Relaxed surfaces of Cs2InSbCl6 (Fm-3m)

Miller indices refer to the conventional cell with roughly a = 11.2 Å. A slab's termination, or an adsorbate's site, needn't be the most stable one. Unless it was free, the lattice is the bulk crystal's, which may come from another functional.

A (111) slab (24 Cl, 8 Cs, 4 In and 4 Sb atoms), relaxed in r2SCAN+rVV10 with the first 18 atoms held:
40
Lattice="7.8236 0 0 0 13.5509 0 0 0 29.1559" pbc="T T F"
Cl 1.874 1.082 12.914
Cl 5.95 1.082 12.914
Cl 3.912 4.612 12.914
Cl 2.038 7.857 12.914
Cl 5.785 7.857 12.914
Cl 0 11.387 12.914
Cs 0 4.517 12.981
Cs 3.912 11.292 12.981
In 3.912 2.258 14.578
In 0 9.034 14.578
Cs 0 0 16.175
Cl 1.874 3.435 16.242
Cl 5.95 3.435 16.242
Cl 0 6.68 16.242
Cs 3.912 6.775 16.175
Cl 2.038 10.211 16.242
Cl 5.785 10.211 16.242
Cl 3.912 13.456 16.242
In 0 4.554 8.193
Cl 0 2.4 9.856
Cl 1.851 5.73 9.889
Cl 5.972 5.73 9.889
Cl 1.879 12.291 10.012
Cl 5.944 12.291 10.012
Cl 3.912 9.059 10.076
Cs 0 9.069 10.161
Cs 3.912 2.193 10.269
Sb 0 13.422 11.287
Sb 3.912 6.888 11.351
Sb 0 4.404 17.805
Sb 3.912 11.421 17.869
Cs 0 9.099 18.887
Cs 3.912 2.223 18.995
Cl 0 2.233 19.08
Cl 2.033 12.552 19.144
Cl 5.791 12.552 19.144
Cl 2.06 5.563 19.267
Cl 5.763 5.563 19.267
Cl 3.912 8.892 19.299
In 3.912 6.738 20.963

A (111) slab (12 Cl, 4 Cs, 2 In and 2 Sb atoms), relaxed in r2SCAN+rVV10 with the first 10 atoms held:
20
Lattice="7.8236 0 0 -3.9118 6.7754 0 0 0 27.5589" pbc="T T F"
Cl 1.874 1.082 11.317
Cl 5.95 1.082 11.317
Cl 3.912 4.612 11.317
Cs 0 4.517 11.384
In 3.912 2.258 12.981
Cs 0 0 14.578
Cl -1.874 3.435 14.645
Cl 1.874 3.435 14.645
Cl 0 6.68 14.645
Sb 0 4.517 16.175
Cl 0 2.159 8.236
Cl -2.042 5.696 8.236
Cl 2.042 5.696 8.236
Cs 3.912 2.258 8.54
Sb 0 0 9.513
Cs 3.912 2.258 17.259
Cl 0 2.148 17.656
Cl -2.052 5.702 17.656
Cl 2.052 5.702 17.656
In 0 0 19.366

A (100) slab (18 Cl, 6 Cs, 3 In and 3 Sb atoms), relaxed in r2SCAN+rVV10 with the first 10 atoms held:
30
Lattice="7.8236 0 0 0 7.8236 0 0 0 30.3266" pbc="T T F"
Cl 3.912 3.912 13.722
Cs 3.912 0 13.838
Cs 0 3.912 13.838
Cl 0 0 13.955
Sb 0 0 16.604
Cl 1.874 1.874 16.604
Cl 5.95 1.874 16.604
In 3.912 3.912 16.604
Cl 1.874 5.95 16.604
Cl 5.95 5.95 16.604
Cl 0 0 8.102
Cl 3.912 3.912 8.397
Cs 3.912 0 8.791
Cs 0 3.912 8.791
In 0 0 10.871
Cl 2.039 2.039 11.125
Cl 5.784 2.039 11.125
Sb 3.912 3.912 11.072
Cl 2.039 5.784 11.125
Cl 5.784 5.784 11.125
Cl 0 0 19.281
Cs 3.912 0 19.319
Cs 0 3.912 19.319
Cl 3.912 3.912 19.447
Cl 2.077 2.077 21.611
Cl 5.747 2.077 21.611
Cl 2.077 5.747 21.611
Cl 5.747 5.747 21.611
Sb 3.912 3.912 21.914
In 0 0 22.235

A (331) slab (30 Cl, 10 Cs, 5 In and 5 Sb atoms), relaxed in r2SCAN+rVV10 with the first 21 atoms held:
50
Lattice="7.8236 0 0 3.9118 17.0511 0 0 0 30.1806" pbc="T T F"
Sb 3.912 6.282 12.552
Cs 7.824 3.59 13.187
Cl 3.912 3.703 13.16
Cl 5.95 12.134 13.267
Cl 9.697 12.134 13.267
In 3.912 0.897 13.821
Cl 2.038 6.712 14.376
Cl 5.785 6.712 14.376
Cl 7.824 15.143 14.482
Cs 3.912 15.256 14.456
Sb 7.824 12.564 15.09
Cs 3.912 9.872 15.725
Cl 7.824 9.985 15.698
Cl 1.874 1.365 15.805
Cl 5.95 1.365 15.805
In 7.824 7.179 16.359
Cl 5.95 12.994 16.914
Cl 9.697 12.994 16.914
Cl 7.824 4.374 17.021
Cs 3.912 4.487 16.994
Sb 7.824 1.795 17.629
Cl 5.91 16.595 8.408
Cl 9.737 16.595 8.408
In 7.824 5.432 8.728
Cl 7.824 2.847 9.493
Cs 3.912 2.399 9.748
Sb 7.824 0.024 9.913
Cl 1.844 5.838 10.768
Cl 5.979 5.838 10.768
Cl 3.912 14.652 10.818
Cs 7.824 14.906 10.875
In 3.912 11.676 11.292
Cl 1.814 0.517 11.918
Cl 6.009 0.517 11.918
Cl 3.912 9 12.217
Cs 7.824 8.685 12.362
Cl 3.912 16.186 17.97
Cs 7.824 16.633 18.028
Cl 2.007 7.426 18.208
Cl 5.817 7.426 18.208
In 3.912 13.327 19.032
Cl 3.912 10.619 19.129
Cl 1.92 2.292 19.314
Cl 5.904 2.292 19.314
Cs 7.824 10.033 19.456
Sb 3.912 7.802 20.289
Cs 7.824 5.246 20.447
Cl 3.912 5.366 20.563
Cl 1.979 8.095 21.852
Cl 5.845 8.095 21.852

A (210) slab (30 Cl, 10 Cs, 5 In and 5 Sb atoms), relaxed in r2SCAN+rVV10 with the first 20 atoms held:
50
Lattice="11.0642 0 0 -5.5321 12.3702 0 0 0 29.8312" pbc="T T F"
Cl 0 4.844 13.034
Cl 5.532 5.052 13.138
Cs -2.766 11.133 13.086
Cs 2.766 11.133 13.086
Cl 0 1.289 14.219
Cl -2.882 7.422 14.323
In 0 7.422 14.323
Cl 2.882 7.422 14.323
Sb 5.532 7.422 14.323
Cl 5.532 1.185 14.427
Cl 5.532 9.792 15.508
Cs 2.766 3.711 15.56
Cs 8.298 3.711 15.56
Cl 0 10 15.612
Cl 5.532 6.237 16.693
In 0 0 16.797
Cl 2.882 0 16.797
Sb 5.532 0 16.797
Cl 8.182 0 16.797
Cl 0 6.133 16.901
Cl 0 7.371 8.648
In 5.532 9.989 9.318
Sb 0 9.694 9.504
Cl 0 3.908 9.683
Cl -2.595 9.562 9.826
Cl 2.595 9.562 9.826
Cs -2.562 6.12 10.93
Cs 2.562 6.12 10.93
Cl 5.532 12.148 10.92
Cl 0 11.98 11.062
In 5.532 2.363 11.565
Sb 0 2.484 11.823
Cl 0 8.683 11.764
Cl 5.532 8.494 11.889
Cl 2.636 2.599 12.118
Cl 8.429 2.599 12.118
Cl 0 2.713 17.826
Cs -2.618 8.703 17.909
Cs 2.618 8.703 17.909
Cl 5.532 2.519 18.134
Cl 2.655 4.921 18.995
Cl 8.409 4.921 18.995
Cl 0 11.187 19.1
Sb 0 5.02 19.322
In 5.532 5.062 19.352
Cl 5.532 11.202 19.449
Cs 2.434 1.333 19.949
Cs 8.63 1.333 19.949
Cl 0 7.434 20.201
Cl 0 3.422 21.415

A (110) slab (18 Cl, 6 Cs, 3 In and 3 Sb atoms), relaxed in r2SCAN+rVV10 with the first 14 atoms held:
30
Lattice="7.8236 0 0 0 11.0642 0 0 0 27.9509" pbc="T T F"
Cl 1.874 0 11.937
Cl 5.95 0 11.937
Cl 2.038 5.532 12.102
Cl 5.785 5.532 12.102
In 3.912 0 13.975
Cs 0 2.766 13.975
Cl 3.912 2.882 13.975
Sb 3.912 5.532 13.975
Cl 3.912 8.182 13.975
Cs 0 8.298 13.975
Cl 2.038 5.532 15.849
Cl 5.785 5.532 15.849
Cl 1.874 0 16.014
Cl 5.95 0 16.014
Cl 1.99 0 8.336
Cl 5.834 0 8.336
Sb 0 0 9.94
In 0 5.532 9.991
Cs 3.912 2.33 10.301
Cl 0 2.67 10.334
Cl 0 8.394 10.334
Cs 3.912 8.735 10.301
Cl 0 2.67 17.617
Cl 0 8.394 17.617
Cs 3.912 2.33 17.65
Cs 3.912 8.735 17.65
Sb 0 0 18.011
In 0 5.532 17.96
Cl 1.99 0 19.615
Cl 5.834 0 19.615

A (311) slab (48 Cl, 16 Cs, 8 In and 8 Sb atoms), relaxed in r2SCAN+rVV10 with the first 30 atoms held:
80
Lattice="13.5509 0 0 4.517 14.9811 0 0 0 29.724" pbc="T T F"
Cl 12.469 2.283 12.395
Cl 13.646 6.186 12.395
Cl 14.728 9.774 12.395
Cl 15.904 13.676 12.395
Sb 0 0 13.194
Sb 2.258 7.491 13.194
Cl 2.164 1.305 13.993
Cs 9.034 1.362 14.028
Cl 3.34 5.207 13.993
Cl 4.422 8.795 13.993
Cs 11.292 8.852 14.028
Cl 5.599 12.698 13.993
Cl 10.116 5.121 14.133
Cl 12.374 12.612 14.133
In 4.517 2.724 14.862
In 6.775 10.214 14.862
Cl 12.469 0.326 15.591
Cl 14.728 7.817 15.591
Cl 5.694 0.24 15.731
Cl 6.87 4.143 15.731
Cs 13.551 4.086 15.696
Cl 7.952 7.731 15.731
Cl 9.129 11.634 15.731
Cs 15.809 11.576 15.696
Sb 9.034 5.448 16.53
Sb 11.292 12.938 16.53
Cl 10.116 3.165 17.329
Cl 11.197 6.752 17.329
Cl 12.374 10.655 17.329
Cl 13.456 14.243 17.329
In 4.615 6.767 8.302
Cl 12.972 4.429 9.031
Cl 15.41 12.151 9.017
Cs 11.38 0.685 9.472
Cs 13.321 8.024 9.511
Cl 7.653 11.858 9.641
Cl 4.316 0.883 9.682
Cl 5.328 4.532 9.735
Cl 6.407 8.265 9.759
Sb 6.532 2.016 9.932
Sb 8.814 9.666 9.927
Cl 3.022 7.241 10.526
Cl 10.942 10.825 10.603
Cl 12.121 14.826 10.628
Cl 8.846 3.115 10.763
Cl 10.057 7.435 10.813
Cl 5.51 14.695 10.796
Cs 2.123 3.39 10.952
Cs 4.463 11.025 10.962
In 13.713 12.25 11.098
In 11.324 4.729 11.178
Cl 5.896 2.334 12.297
Cl 8.113 9.81 12.291
Cs 7.036 6.033 12.442
Cs 9.052 13.605 12.414
Cs 4.256 6.905 17.282
Cs 6.757 14.314 17.31
Cl 3.18 3.129 17.433
Cl 5.396 10.605 17.427
In 13.519 8.209 18.546
In 11.13 0.689 18.626
Cs 6.83 1.913 18.762
Cs 9.169 9.548 18.772
Cl 14.786 5.503 18.911
Cl 10.3 13.224 18.928
Cl 15.997 9.823 18.961
Cl 13.901 2.113 19.121
Cl 17.239 13.094 19.095
Cl 8.27 5.697 19.198
Sb 2.479 3.272 19.797
Sb 4.76 10.923 19.792
Cl 4.886 4.673 19.965
Cl 5.964 8.406 19.989
Cl 6.977 12.055 20.042
Cl 3.639 1.08 20.083
Cs 11.522 4.914 20.213
Cs 13.463 12.254 20.252
Cl 9.433 0.787 20.707
Cl 11.871 8.509 20.693
In 6.677 6.171 21.422

A (221) slab (36 Cl, 12 Cs, 6 In and 6 Sb atoms), relaxed in r2SCAN+rVV10 with the first 24 atoms held:
60
Lattice="7.8236 0 0 0 23.4708 0 0 0 29.2107" pbc="T T F"
Cs 0 3.912 12.8
Cl 3.912 4.021 12.761
Cl 0 15.538 12.839
Cs 3.912 15.647 12.8
Cl 2.038 7.144 13.645
Cl 5.785 7.144 13.645
In 3.912 1.304 13.722
Sb 0 13.039 13.722
Cl 2.038 18.934 13.8
Cl 5.785 18.934 13.8
Cs 3.912 10.431 14.644
Cl 0 10.541 14.605
Cs 0 22.167 14.644
Cl 3.912 22.057 14.683
Cl 1.874 13.664 15.489
Cl 5.95 13.664 15.489
Cl 1.874 1.983 15.644
Cl 5.95 1.983 15.644
In 0 7.824 15.566
Sb 3.912 19.559 15.566
Cl 3.912 17.061 16.449
Cl 0 5.106 16.527
Cs 3.912 5.216 16.488
Cs 0 16.951 16.488
In 0 5.281 8.204
Cl 2.009 22.788 8.488
Cl 5.815 22.788 8.488
Cl 0 2.757 9.089
Cs 3.912 2.304 9.456
Sb 0 0.014 9.909
In 3.912 11.717 10.063
Cl 1.855 5.801 10.212
Cl 5.969 5.801 10.212
Cl 0 21.194 11.116
Cl 3.912 9.29 11.151
Cs 3.912 21.439 11.175
Cs 0 8.862 11.398
Cl 1.803 0.752 11.819
Cl 6.02 0.752 11.819
In 0 18.384 11.924
Sb 3.912 6.455 11.954
Cl 2.002 12.395 12.005
Cl 5.822 12.395 12.005
Cl 2.028 20.177 17.149
Cl 5.796 20.177 17.149
Cl 2.025 8.256 17.397
Cl 5.799 8.256 17.397
Sb 0 2.503 17.591
In 3.912 14.158 17.602
Cs 3.912 0.242 18.021
Cl 3.912 11.538 17.962
Cl 0 0.053 18.201
Cs 0 10.862 18.453
Cl 1.91 3.168 19.169
Cl 5.914 3.168 19.169
Sb 3.912 8.789 19.441
Cs 0 6.228 19.831
Cl 3.912 6.405 19.921
Cl 1.973 9.202 20.979
Cl 5.851 9.202 20.979

A (211) slab (30 Cl, 10 Cs, 5 In and 5 Sb atoms), relaxed in r2SCAN+rVV10 with the first 14 atoms held:
50
Lattice="7.8236 0 0 0 19.1638 0 0 0 27.5774" pbc="T T F"
Cl 2.038 14.306 12.612
Cl 5.785 14.306 12.612
Cl 1.874 4.858 12.707
Cl 5.95 4.858 12.707
Cl 3.912 11.246 13.694
Cs 0 1.597 13.789
Sb 0 6.388 13.789
Cs 0 11.179 13.789
In 0 15.97 13.789
Cl 3.912 1.53 13.884
Cl 1.874 7.918 14.87
Cl 5.95 7.918 14.87
Cl 2.038 17.634 14.965
Cl 5.785 17.634 14.965
Cl 1.814 17.241 8.718
Cl 6.01 17.241 8.718
In 0 9.609 9.274
Sb 0 18.905 9.252
Cl 3.912 5.586 9.458
Cl 3.912 14.341 9.518
Cs 0 14.408 9.634
Cs 0 4.536 9.758
Cl 1.763 1.408 10.428
Cl 6.06 1.408 10.428
Cl 1.846 11.167 10.549
Cl 5.978 11.167 10.549
In 3.912 3.372 11.099
Sb 3.912 12.81 11.52
Cl 0 17.833 11.517
Cs 3.912 17.824 11.492
Cl 0 7.9 11.557
Cs 3.912 8.083 11.857
Cs 3.912 4.692 15.721
Cl 0 4.876 16.02
Cl 0 14.106 16.061
Cs 3.912 14.116 16.085
Sb 3.912 19.13 16.057
In 3.912 9.404 16.478
Cl 1.846 1.609 17.028
Cl 5.978 1.609 17.028
Cl 1.763 11.368 17.149
Cl 6.06 11.368 17.149
Cs 0 8.24 17.82
Cs 0 17.531 17.943
Cl 3.912 7.19 18.119
Cl 3.912 17.599 18.06
In 0 3.167 18.303
Sb 0 13.035 18.325
Cl 1.814 14.699 18.859
Cl 6.01 14.699 18.859
